Relaxed surfaces of BaNiSi2O6 (I4/mmm)

Miller indices refer to the conventional cell with roughly a = 7.0 Å, c = 11.2 Å. A slab's termination, or an adsorbate's site, needn't be the most stable one. Unless it was free, the lattice is the bulk crystal's, which may come from another functional.

A (001) slab (4 Ba, 4 Ni, 24 O and 8 Si atoms), relaxed in PBEsol:
40
Lattice="6.9867 0 0 0 6.9867 0 0 0 26.8078" pbc="T T F"
Ba 0 3.493 8.407
O 1.28 1.354 9.242
O 5.707 1.354 9.242
O 1.28 5.633 9.242
O 5.707 5.633 9.242
Ni 0 0 9.268
O 1.608 3.493 10.606
O 5.379 3.493 10.606
O 3.493 1.615 10.746
Si 1.892 1.858 10.652
Si 5.095 1.858 10.652
Si 1.892 5.128 10.652
Si 5.095 5.128 10.652
O 3.493 5.372 10.746
Ni 0 0 12.015
O 1.301 1.313 12.057
O 5.685 1.313 12.057
O 1.301 5.673 12.057
O 5.685 5.673 12.057
Ba 3.493 0 13.368
Ba 0 3.493 13.44
O 2.192 2.18 14.751
O 4.795 2.18 14.751
Ni 3.493 3.493 14.793
O 2.192 4.807 14.751
O 4.795 4.807 14.751
O 0 1.879 16.062
O 0 5.108 16.062
O 1.886 0 16.201
O 5.101 0 16.201
Si 1.601 1.635 16.155
Si 5.385 1.635 16.155
Si 1.601 5.352 16.155
Si 5.385 5.352 16.155
Ni 3.493 3.493 17.54
O 2.214 2.14 17.566
O 4.773 2.14 17.566
O 2.214 4.847 17.566
O 4.773 4.847 17.566
Ba 3.493 0 18.401

A (001) slab (4 Ba, 4 Ni, 24 O and 8 Si atoms), relaxed in PBEsol with the first 20 atoms held:
40
Lattice="6.9867 0 0 0 6.9867 0 0 0 25.4622" pbc="T T F"
O 1.892 0 10.652
O 5.094 0 10.652
Si 1.616 1.616 10.652
Si 5.371 1.616 10.652
O 0 1.892 10.652
O 0 5.094 10.652
Si 1.616 5.371 10.652
Si 5.371 5.371 10.652
Ni 3.493 3.493 12.018
O 2.183 2.183 12.058
O 4.804 2.183 12.058
O 2.183 4.804 12.058
O 4.804 4.804 12.058
Ba 3.493 0 13.404
Ba 0 3.493 13.404
O 1.311 1.311 14.749
O 5.676 1.311 14.749
O 1.311 5.676 14.749
O 5.676 5.676 14.749
Ni 0 0 14.79
Ba 3.493 0 8.295
Ba 0 3.493 8.295
O 2.1 2.1 9.171
O 4.887 2.1 9.171
Ni 3.493 3.493 9.197
O 2.1 4.887 9.171
O 4.887 4.887 9.171
O 3.493 1.622 16.016
O 1.622 3.493 16.016
O 5.365 3.493 16.016
O 3.493 5.365 16.016
Si 1.895 1.895 16.172
Si 5.092 1.895 16.172
Si 1.895 5.092 16.172
Si 5.092 5.092 16.172
Ni 0 0 17.457
O 1.273 1.273 17.5
O 5.714 1.273 17.5
O 1.273 5.714 17.5
O 5.714 5.714 17.5
